Relaxed structures: I4/mmm In(110) on Fm-3m YH2(110)

10 cells of In(110) on 6 of YH2(110), with [2-2-1] along [001]; the film is strained by +4.5% and −0.9% in the plane and −2.9% along its normal. The learned potential PET-MAD placed the film on the substrate, for up to three pairs of terminations. DFT then relaxed up to 6 Å on each side of the interface, with the rest of the substrate held and the rest of the film rigid, and the same atoms of each slab alone.

The interface (H84In50Y42), relaxed in r2SCAN+rVV10:
176
Lattice="0 10.3832 0 -11.013 0 0 0 0 35.84" pbc="T T F"
H -9.17 1.233 6.606
H -5.499 1.233 6.606
H -1.828 1.233 6.606
H -9.166 3.96 6.606
H -5.495 3.96 6.606
H -1.824 3.96 6.606
H -9.17 6.424 6.606
H -5.499 6.424 6.606
H -1.828 6.424 6.606
H -9.166 9.152 6.606
H -5.495 9.152 6.606
H -1.824 9.152 6.606
Y -11.002 5.189 6.919
Y -7.331 5.189 6.919
Y -3.66 5.189 6.919
Y -11.002 10.381 6.919
Y -7.331 10.381 6.919
Y -3.66 10.381 6.919
Y -9.173 2.595 8.52
Y -5.502 2.595 8.52
Y -1.831 2.595 8.52
Y -9.173 7.787 8.52
Y -5.502 7.787 8.52
Y -1.831 7.787 8.52
H -11.009 1.316 8.575
H -7.338 1.316 8.575
H -3.667 1.316 8.575
H -11.011 3.877 8.579
H -7.34 3.877 8.579
H -3.669 3.877 8.579
H -11.009 6.507 8.575
H -7.338 6.507 8.575
H -3.667 6.507 8.575
H -11.011 9.069 8.579
H -7.34 9.069 8.579
H -3.669 9.069 8.579
Y -11.012 -0.001 10.419
Y -7.341 -0.001 10.419
Y -3.67 -0.001 10.419
H -9.178 1.317 10.408
H -5.507 1.317 10.408
H -1.836 1.317 10.408
H -9.178 3.877 10.405
H -5.507 3.877 10.405
H -1.836 3.877 10.405
Y -11.012 5.191 10.419
Y -7.341 5.191 10.419
Y -3.67 5.191 10.419
H -9.178 6.508 10.408
H -5.507 6.508 10.408
H -1.836 6.508 10.408
H -9.178 9.068 10.405
H -5.507 9.068 10.405
H -1.836 9.068 10.405
H -7.342 1.298 12.24
H -3.671 1.298 12.24
H 0 1.298 12.24
Y -9.178 2.596 12.24
Y -5.506 2.596 12.24
Y -1.835 2.596 12.24
H -7.342 3.894 12.24
H -3.671 3.894 12.24
H 0 3.894 12.24
H -7.342 6.489 12.24
H -3.671 6.489 12.24
H 0 6.489 12.24
Y -9.178 7.787 12.24
Y -5.506 7.787 12.24
Y -1.835 7.787 12.24
H -7.342 9.085 12.24
H -3.671 9.085 12.24
H 0 9.085 12.24
Y -7.342 0.019 14.049
Y -3.671 0.02 14.047
Y -0.003 0.017 14.045
Y -7.346 5.172 14.047
Y -3.674 5.172 14.048
Y 0 5.175 14.045
H -9.182 1.312 14.124
H -5.508 1.312 14.117
H -1.834 1.316 14.123
H -9.182 3.874 14.124
H -5.509 3.881 14.117
H -1.835 3.88 14.124
H -9.179 6.455 14.057
H -5.51 6.451 14.056
H -1.837 6.45 14.058
H -9.18 9.124 14.059
H -5.507 9.123 14.057
H -1.838 9.121 14.056
Y -5.509 7.787 15.85
H -7.342 6.485 15.895
H -3.68 6.484 15.901
H -0.002 6.499 15.884
Y -9.176 7.789 15.856
Y -1.842 7.786 15.854
H -7.34 9.09 15.902
H -3.679 9.089 15.893
H -0.003 9.076 15.885
H -7.349 1.264 15.965
H -3.672 1.272 15.955
H -0.001 1.254 15.963
Y -9.187 2.592 16.038
Y -5.51 2.596 16.012
Y -1.832 2.598 16.035
H -7.348 3.92 15.957
H -3.671 3.927 15.965
H -0.006 3.937 15.962
H -1.859 6.386 17.44
H -9.188 1.043 17.508
H -1.825 1.05 17.499
H -5.51 1.067 17.509
H -9.197 4.148 17.493
H -5.513 4.124 17.512
H -1.834 4.142 17.511
H -9.17 6.421 17.477
H -5.514 6.433 17.501
H -5.507 9.14 17.502
H -9.165 9.175 17.459
H -1.855 9.168 17.459
Y -7.352 5.264 17.792
Y -3.683 5.265 17.819
Y -0.004 5.316 17.792
Y -7.338 10.307 17.818
Y -3.671 10.312 17.788
Y -0.007 10.258 17.794
In -11.008 2.596 19.472
In -8.897 7.826 19.504
In -2.04 7.755 19.467
In -7.474 2.546 19.648
In -3.561 2.641 19.648
In -5.469 7.781 19.595
In -5.348 0.348 20.55
In -5.691 4.837 20.56
In -1.723 0.145 20.674
In -9.451 0.171 20.733
In -1.599 5.013 20.71
In -9.326 5.058 20.68
In -0.017 7.772 22.291
In -1.789 2.523 22.403
In -9.211 2.677 22.413
In -3.83 5.945 22.493
In -7.194 9.623 22.498
In -5.508 2.584 22.636
In -7.518 6.543 22.58
In -3.517 9.012 22.555
In -4.406 0.493 24.788
In -7.71 1.531 24.788
In -0.001 2.57 24.788
In -3.305 3.608 24.788
In -6.609 4.646 24.788
In -9.913 5.685 24.788
In -2.204 6.723 24.788
In -5.508 7.761 24.788
In -8.812 8.8 24.788
In -1.103 9.838 24.788
In -9.912 0.488 27.055
In -2.203 1.526 27.055
In -5.507 2.564 27.055
In -8.811 3.603 27.055
In -1.101 4.641 27.055
In -4.405 5.679 27.055
In -7.709 6.718 27.055
In 0 7.756 27.055
In -3.304 8.794 27.055
In -6.608 9.832 27.055
In -4.405 0.492 29.322
In -7.709 1.53 29.322
In 0 2.568 29.322
In -3.304 3.607 29.322
In -6.608 4.645 29.322
In -9.912 5.683 29.322
In -2.203 6.722 29.322
In -5.506 7.76 29.322
In -8.81 8.798 29.322
In -1.101 9.837 29.322

The strained slab of I4/mmm In(110) alone (In50), relaxed in r2SCAN+rVV10:
50
Lattice="0 10.3832 0 -11.013 0 0 0 0 22.4" pbc="T T F"
In -4.436 0.469 6.568
In -7.74 1.507 6.568
In -0.031 2.545 6.568
In -3.335 3.584 6.568
In -6.639 4.622 6.568
In -9.943 5.66 6.568
In -2.233 6.699 6.568
In -5.537 7.737 6.568
In -8.841 8.775 6.568
In -1.132 9.814 6.568
In -9.942 0.469 8.9
In -2.233 1.507 8.9
In -5.537 2.546 8.9
In -8.841 3.584 8.9
In -1.132 4.622 8.9
In -4.436 5.66 8.9
In -7.739 6.699 8.9
In -0.03 7.737 8.9
In -3.334 8.775 8.9
In -6.638 9.814 8.9
In -4.434 0.47 11.21
In -7.737 1.508 11.21
In -0.028 2.546 11.21
In -3.332 3.585 11.21
In -6.636 4.623 11.21
In -9.94 5.661 11.21
In -2.231 6.7 11.21
In -5.535 7.738 11.21
In -8.839 8.776 11.21
In -1.13 9.815 11.21
In -9.939 0.464 13.476
In -2.23 1.503 13.476
In -5.534 2.541 13.476
In -8.838 3.579 13.476
In -1.129 4.618 13.476
In -4.432 5.656 13.476
In -7.736 6.694 13.476
In -0.027 7.733 13.476
In -3.331 8.771 13.476
In -6.635 9.809 13.476
In -4.432 0.468 15.743
In -7.736 1.507 15.743
In -0.027 2.545 15.743
In -3.331 3.583 15.743
In -6.635 4.622 15.743
In -9.939 5.66 15.743
In -2.23 6.698 15.743
In -5.534 7.737 15.743
In -8.838 8.775 15.743
In -1.128 9.813 15.743
